Relaxed crystal structures

AgZnInTe3 (I-42d), relaxed in r2SCAN:
{"group": "I-42d", "cell": {"a": 6.36, "c": 38.144}, "sites": [["Zn", "4a", 0, 0, 0], ["Zn", "4b", 0, 0, 0.5], ["Ag", "8c", 0, 0, 0.1696], ["In", "8c", 0, 0, 0.3324], ["Te", "8d", 0.2397, 0.25, 0.125], ["Te", "16e", 0.2492, 0.7507, 0.038]]}
